Relaxed structures: amorphous Al51B49 oxynitride with 32% N

A learned potential made each cell by melting and quenching, and DFT then relaxed it at 0 K.

A cell of the glass, with its volume free (Al23B21N18O39), relaxed in r2SCAN+rVV10:
101
Lattice="10.1843 0 0 0 10.1843 0 0 0 10.1843" pbc="T T T"
N 1.25 8.714 0.03
B 0.503 9.9 0.024
Al 4.026 6.511 0.136
O 1.147 4.11 0.309
N 6.611 4.178 0.426
Al 8.235 0.827 0.572
O 3.749 4.859 0.793
O 8.737 5.417 0.791
O 2.128 6.659 0.841
O 9.825 0.037 1.123
B 1.656 7.921 1.144
N 5.313 0.424 1.154
B 7.671 4.575 1.23
O 4.694 7.589 1.439
Al 5.124 4.114 1.547
Al 2.112 4.845 1.661
B 5.82 1.532 1.897
O 7.355 1.494 2.014
Al 5.36 9.08 2.098
N 1.587 8.458 2.485
Al 10.126 9.202 2.547
N 5.1 2.58 2.577
N 2.433 3.193 2.649
O 7.814 4.499 2.599
O 9.225 7.685 2.639
O 5.456 5.403 2.709
Al 9.163 5.842 2.727
O 0.496 4.982 2.841
Al 4.548 6.846 3.098
O 6.867 8.888 3.141
B 3.551 2.489 3.162
N 2.789 6.3 3.362
B 2.171 7.647 3.44
Al 0.861 3.382 3.557
O 9.492 0.257 3.693
Al 8.189 1.515 3.657
N 4.4 8.955 3.716
Al 6.669 5.287 3.959
O 9.317 2.865 4.07
Al 8.164 7.999 4.074
O 8.137 6.227 4.254
N 3.72 1.829 4.431
Al 5.423 2.389 4.63
O 5.542 6.751 4.696
Al 5.986 9.506 4.714
N 6.756 1.108 4.776
B 2.585 6.338 4.804
N 2.378 7.891 4.925
B 3.729 8.614 4.889
O 6.069 4.075 5.071
B 9.899 0.106 5.179
O 1.162 0.188 5.402
N 9.557 8.775 5.436
N 1.328 3.059 5.454
Al 2.388 1.514 5.586
O 7.257 8.567 5.62
N 2.422 5.436 5.848
Al 9.713 2.901 5.895
B 1.399 4.431 5.863
O 9.189 1.126 6.004
B 5.091 7.144 5.961
N 4.591 8.568 6.134
Al 1.079 8.523 6.161
O 0.089 4.822 6.315
B 8.429 8.7 6.335
Al 7.309 1.548 6.55
O 5.702 2.45 6.793
Al 5.548 4.322 6.78
O 4.941 6.089 6.823
O 8.296 3.186 6.979
O 3.335 1.051 7.064
O 2.128 8.93 7.515
B 0.167 5.543 7.62
Al 3.186 5.52 7.556
N 0.312 7.092 7.597
Al 3.768 9.538 7.582
O 4.008 3.969 7.707
O 6.991 0.368 7.751
N 8.466 8.652 7.765
Al 4.32 2.244 7.907
B 8.141 4.204 7.917
O 6.779 4.512 8.16
O 1.464 4.99 8.272
B 9.343 7.679 8.296
O 0.675 2.811 8.525
N 9.127 5.064 8.476
B 7.634 9.622 8.502
O 3.224 6.853 8.727
Al 1.709 7.748 8.748
O 0.515 0.587 9.164
B 10.132 1.851 9.198
B 1.102 3.96 9.196
O 4.41 9.68 9.196
O 4.608 1.859 9.545
B 6.281 4.993 9.473
O 5.561 6.082 9.469
O 9.095 7.212 9.589
B 8.974 5.878 9.678
O 8.948 2.102 9.794
O 7.645 9.685 9.85
B 4.744 0.568 10.004

A cell of the glass, with its volume free (Al23B22N19O39), relaxed in r2SCAN+rVV10:
103
Lattice="10.433 0 0 0 10.433 0 0 0 10.433" pbc="T T T"
O 7.342 7.278 0.115
O 3.118 9.384 0.099
O 3.394 7.008 0.318
O 0.615 5.395 0.857
O 5.887 9.455 1.013
Al 1.615 9.78 1.006
B 3.022 4.029 1.316
N 9.421 1.239 1.434
O 3.473 2.727 1.599
B 9.858 0.065 1.86
B 9.976 2.492 2.105
B 1.22 5.416 2.066
Al 3.812 6.551 2.09
O 0.905 2.489 2.168
N 2.708 5.1 2.159
O 5.502 6.557 2.219
N 0.17 9.392 2.185
B 5.632 9.574 2.239
O 2.605 0.122 2.348
O 7.779 5.796 2.401
O 9.199 3.464 2.55
Al 2.379 1.862 2.693
B 6.728 6.494 2.815
O 2.927 7.804 3.019
Al 9.201 5.117 3.14
N 0.515 5.787 3.253
N 5.257 9.596 3.512
Al 3.41 9.464 3.568
B 0.246 9.379 3.664
Al 1.662 6.914 4.066
O 6.869 7.189 4.084
O 8.17 9.629 4.112
O 10.329 0.132 4.296
O 4.741 3.234 4.343
O 2.676 2.014 4.392
O 0.74 8.407 4.485
B 8.99 0.104 4.737
Al 6.631 8.909 4.651
O 4.309 5.455 4.778
O 8.65 5.217 4.907
B 3.851 2.49 5.03
B 5.134 4.368 5.043
O 2.742 9.884 5.136
Al 6.9 6.203 5.642
B 4.107 6.597 5.577
O 10.286 3.616 5.723
B 9.656 4.858 5.738
N 2.671 7.001 5.715
N 8.625 0.995 5.762
N 6.284 4.418 5.894
Al 2.377 1.001 6.024
N 5.25 7.227 6.139
B 7.304 0.783 6.222
Al 1.877 8.695 6.198
N 3.893 1.98 6.345
B 6.914 3.244 6.442
B 1.114 3.371 6.433
N 6.837 9.785 6.39
N 6.402 1.856 6.523
O 1.99 4.349 6.59
O 10.188 5.783 6.598
O 7.905 7.368 6.613
B 5.05 1.433 6.9
N 1.043 1.989 6.861
Al 9.567 2.101 6.852
Al 1.57 6.048 6.962
O 8.177 3.359 7.113
O 0.791 7.828 7.249
B 7.643 8.71 7.285
Al 9.545 7.281 7.362
B 5.919 9.779 7.546
O 2.086 10.148 7.486
O 8.972 9.039 7.739
N 4.92 0.27 7.787
Al 5.188 7.343 7.94
N 6.457 8.684 8.365
Al 1.083 0.977 8.498
O 9.773 1.291 8.614
O 1.745 5.931 8.746
O 3.779 8.29 8.701
Al 3.447 10.213 8.743
N 4.884 5.8 8.802
Al 8.336 3.772 8.901
O 10.029 4.033 9.012
B 5.92 4.939 9.203
N 7.338 5.261 9.2
N 9.409 6.915 9.257
O 2.648 1.332 9.417
Al 9.684 8.839 9.403
O 5.452 3.588 9.545
Al 3.264 5.612 9.513
Al 0.207 5.511 9.636
B 7.992 6.454 9.695
N 7.571 2.37 9.776
B 6.21 2.406 9.936
O 0.677 9.832 9.89
B 3.447 8.162 10.032
Al 8.761 1.12 10.102
Al 3.851 2.45 10.19
Al 6.924 8.869 10.168
O 8.407 9.8 10.209
O 3.006 4.079 10.334
O 5.292 1.472 10.358

A cell of the glass, with its volume free (Al22B22N18O39), relaxed in r2SCAN+rVV10:
101
Lattice="10.0171 0 0 0 10.0171 0 0 0 10.0171" pbc="T T T"
B 8.902 5.375 0.2
Al 8.882 8.272 0.194
O 5.35 9.66 0.236
O 0.626 8.953 0.393
B 2.45 5.808 0.462
B 5.204 2.524 0.601
O 9.28 2.701 0.632
B 1.858 8.375 0.634
N 3.084 9.224 0.602
Al 0.032 0.916 0.673
N 8.425 0.144 0.844
Al 2.62 1.041 0.881
O 5.572 7.292 0.884
O 6.033 3.565 1.025
O 3.155 4.892 1.249
N 2.015 6.987 1.156
N 4.056 2.102 1.391
N 9.199 5.002 1.558
Al 4.674 8.956 1.75
B 9.316 3.618 1.784
O 8.324 7.836 1.909
O 1.206 1.241 1.991
B 5.63 4.39 2
B 5.665 6.775 2.149
N 6.202 5.566 2.524
Al 8.097 9.506 2.508
B 3.817 2.734 2.644
B 3.421 4.998 2.59
B 1.818 6.731 2.617
O 6.378 9.956 2.647
Al 9.148 6.501 2.705
N 4.507 3.999 2.936
O 9.513 3.007 2.979
O 4.989 7.68 3.053
O 4.15 0.069 3.169
O 0.707 7.227 3.209
B 5.452 0.536 3.426
N 2.714 5.877 3.427
Al 1.017 2.18 3.611
O 2.889 2.332 3.622
Al 5.784 4.776 4.226
N 8.914 9.75 4.17
O 7.168 3.733 4.313
O 5.538 1.407 4.447
N 8.553 6.433 4.416
O 1.309 0.59 4.51
B 7.326 6.974 4.741
B 0.255 9.734 4.679
Al 3.4 0.822 4.754
O 6.921 8.371 4.794
Al 4.969 7.856 4.908
Al 8.807 3.689 4.967
O 0.54 3.271 5.056
O 6.163 6.313 5.079
B 7.944 9.361 5.187
Al 2.676 5.909 5.325
Al 6.439 2.543 5.512
Al 9.77 7.038 5.626
O 0.543 8.714 5.631
O 4.01 9.318 5.58
O 8.211 2.217 5.809
N 5.057 3.984 5.794
B 3.749 3.396 5.959
O 1.077 6.005 6.027
O 2.677 4.246 6.057
O 3.533 2.004 6.173
N 3.986 6.862 6.175
Al 0.82 4.219 6.544
O 8.998 4.731 6.595
N 7.909 9.677 6.551
Al 5.103 5.536 6.982
O 8.644 7.418 7.014
B 0.952 9.276 6.961
Al 8.829 1.201 7.079
O 5.96 1.951 7.154
Al 3.551 8.456 7.171
O 0.365 0.413 7.302
B 7.961 8.592 7.48
O 1.853 8.537 7.579
Al 8.322 5.796 7.918
O 6.535 6.157 7.909
Al 4.25 1.785 7.956
O 0.663 3.121 7.958
O 3.835 0.114 8.284
B 6.592 2.126 8.371
O 4.458 4.913 8.469
N 8.019 1.955 8.616
B 1.651 2.548 8.695
N 3.01 3.003 8.663
O 4.47 8.011 8.692
B 3.259 4.404 8.781
N 7.437 8.707 8.83
O 2.267 5.366 9.203
Al 6.082 7.386 9.162
O 8.365 4.332 9.279
N 5.641 1.929 9.398
B 4.171 9.291 9.417
B 8.584 2.999 9.463
N 8.958 6.556 9.52
O 1.393 1.48 9.581
Al 6.968 0.301 9.752

A cell of the glass, with its volume free (Al23B22N19O39), relaxed in r2SCAN+rVV10:
103
Lattice="10.1257 0 0 0 10.1257 0 0 0 10.1257" pbc="T T T"
O 4.896 9.253 0.467
O 1.815 1.052 0.588
Al 2.603 2.738 0.62
O 1.312 5.962 0.567
O 6.837 3.901 0.66
Al 9.672 5.735 0.83
O 9.613 7.492 0.82
B 8.926 8.706 0.846
N 1.943 8.897 0.811
N 9.738 9.922 0.772
B 1.031 10.052 0.792
B 8.272 3.823 0.88
O 7.577 8.628 0.906
N 8.796 2.471 1.216
O 3.71 4.23 1.183
Al 4.838 7.594 1.335
Al 5.452 4.409 1.617
Al 2.674 5.63 1.602
O 5.751 6.107 2.046
B 2.554 8.566 2.066
O 6.842 1.203 2.179
O 1.619 3.086 2.186
N 9.016 4.739 2.202
N 3.216 7.291 2.224
B 8.108 1.73 2.306
O 4.543 1.23 2.376
B 5.702 1.916 2.504
Al 10 3.06 2.729
N 5.729 3.247 3.059
O 2.109 5.328 3.302
B 8.316 5.265 3.306
N 5.215 8.287 3.291
N 2.94 9.303 3.266
N 8.925 1.671 3.445
Al 4.698 9.999 3.449
Al 6.266 6.884 3.638
B 3.722 7.917 3.572
O 0.804 7.236 3.819
Al 2.3 3.558 3.877
N 8.118 6.588 3.906
B 9.332 0.468 4.026
B 1.939 6.54 3.982
B 6.476 3.516 4.242
O 7.635 4.328 4.171
O 0.48 0.179 4.273
O 0.561 3.548 4.427
Al 9.426 7.784 4.442
O 8.486 9.442 4.395
Al 2.147 0.27 4.548
O 2.822 1.911 4.516
N 3.084 7.131 4.818
O 3.652 4.171 4.96
O 4.987 0.585 5.116
O 5.841 6.023 5.144
Al 4.324 2.49 5.379
N 6.11 3.102 5.554
Al 7.738 5.55 5.569
B 0.128 3.946 5.698
O 9.448 5.012 5.835
Al 4.134 5.754 5.757
B 2.413 8 5.903
B 8.597 9.398 5.918
N 2.532 9.4 6.048
N 9.325 8.215 6.246
O 5.512 8.655 6.255
B 5.338 10.019 6.282
O 8.105 0.334 6.527
B 6.583 3.558 6.816
N 1.489 7.286 6.75
N 0.709 3.231 6.867
O 3.77 2.574 7.138
O 7.21 4.805 7.087
O 2.804 5.241 7.089
B 0.239 7.962 7.232
O 1.196 0.846 7.298
B 2.226 10.03 7.319
B 1.648 6.026 7.359
B 5.571 7.933 7.435
O 5.522 0.545 7.466
B 0.362 1.891 7.467
O 4.729 6.802 7.504
Al 2.406 3.564 7.576
Al 7.647 1.362 7.831
N 6.522 2.842 8.08
O 0.715 5.571 8.216
Al 4.907 1.953 8.333
N 9.403 2.024 8.412
O 2.945 9.785 8.43
O 6.36 8.188 8.483
O 0.224 8.287 8.544
Al 0.06 3.928 8.636
B 4.761 6.283 8.898
Al 7.062 4.412 9
O 5.512 5.212 9.125
O 1.798 3.393 9.258
O 7.408 0.606 9.412
N 8.84 4.587 9.766
Al 6.511 9.298 9.824
O 4.035 1.777 9.851
O 4.078 6.874 9.906
Al 1.04 7.608 9.936
Al 8.988 1.214 10.029
Al 3.366 0.048 10.076

A cell of the glass, with its volume free (Al23B21N18O39), relaxed in r2SCAN+rVV10:
101
Lattice="10.2912 0 0 0 10.2912 0 0 0 10.2912" pbc="T T T"
Al 0.631 8.901 0.048
B 5.317 6.557 0.187
N 2.982 4.182 0.252
B 2.724 0.434 0.46
N 9.399 7.963 0.642
B 8.29 8.933 0.604
O 5.811 0.265 0.824
B 8.878 6.722 0.844
O 3.596 1.426 0.916
N 9.078 2.684 0.931
O 8.211 5.661 0.892
N 1.581 10.192 0.988
O 7.15 8.601 1.298
Al 8.286 1.053 1.35
O 5.637 3.302 1.372
B 5.978 9.346 1.424
Al 6.583 4.935 1.533
N 5.41 6.394 1.612
Al 2.133 4.053 1.857
O 0.927 2.71 2.141
Al 4.486 2.198 2.207
B 9.796 3.016 2.17
O 5.054 8.771 2.249
Al 1.081 0.886 2.416
O 1.001 5.362 2.415
O 9.661 0.504 2.453
B 5.291 7.429 2.574
O 7.3 0.804 2.933
O 3.423 3.395 3.025
B 1.415 6.384 3.139
O 7.059 4.86 3.206
O 9.194 3.282 3.315
O 2.685 6.774 3.258
O 8.455 7.236 3.365
O 4.561 1.077 3.619
O 1.745 0.503 3.927
B 9.43 7.942 3.878
Al 8.82 0.543 3.964
N 5.47 7.162 4.05
O 0.445 7.274 4.026
Al 7.219 6.319 4.232
Al 7.733 3.545 4.289
Al 6.255 1.196 4.369
Al 3.868 6.317 4.413
O 5.93 2.96 4.539
O 9.224 9.163 4.566
Al 3.221 0.494 4.739
Al 4.169 3.229 4.669
N 8.17 1.78 5.158
O 3.808 4.796 5.292
O 7.948 5.057 5.382
Al 5.659 8.452 5.426
B 0.452 6.722 5.455
O 3.595 9.191 5.532
O 1.025 5.54 5.554
O 3.337 2.032 5.741
N 6.007 10.219 5.71
O 7.411 7.595 5.753
O 3.089 6.937 5.889
B 3.098 8.19 6.346
O 10.145 7.503 6.369
Al 8.832 8.693 6.389
B 7.941 1.302 6.455
Al 2.469 5.186 6.528
B 8.133 5.09 6.735
B 2.374 2.319 6.858
B 5.964 0.45 7.033
N 8.709 0.198 7.1
O 5.53 7.606 7.059
N 1.597 1.162 7.213
O 9.11 4.209 7.199
B 6.977 7.252 7.201
N 6.738 1.706 7.292
N 2.351 3.594 7.441
N 7.276 5.843 7.619
N 2.886 8.374 7.767
Al 10.208 0.918 7.916
O 7.806 8.222 7.936
B 8.624 3.437 8.18
O 2.217 5.982 8.198
Al 2.137 10.027 8.152
B 6.426 2.597 8.349
N 5.666 10.071 8.318
Al 4.727 8.469 8.375
B 2.224 7.285 8.644
Al 7.615 9.876 8.593
O 9.403 2.376 8.733
N 7.315 3.661 8.713
B 6.778 5.06 8.728
O 0.502 9.74 8.766
O 5.204 2.472 9.082
Al 1.923 4.333 9.087
O 3.274 0.074 9.471
Al 4.898 0.812 9.73
O 0.332 4.062 9.846
N 5.821 5.318 9.785
O 1.715 7.627 9.815
O 4.919 7.684 9.856
B 9.76 3.072 10.062
Al 4.693 3.872 10.201
N 8.397 10.183 10.21
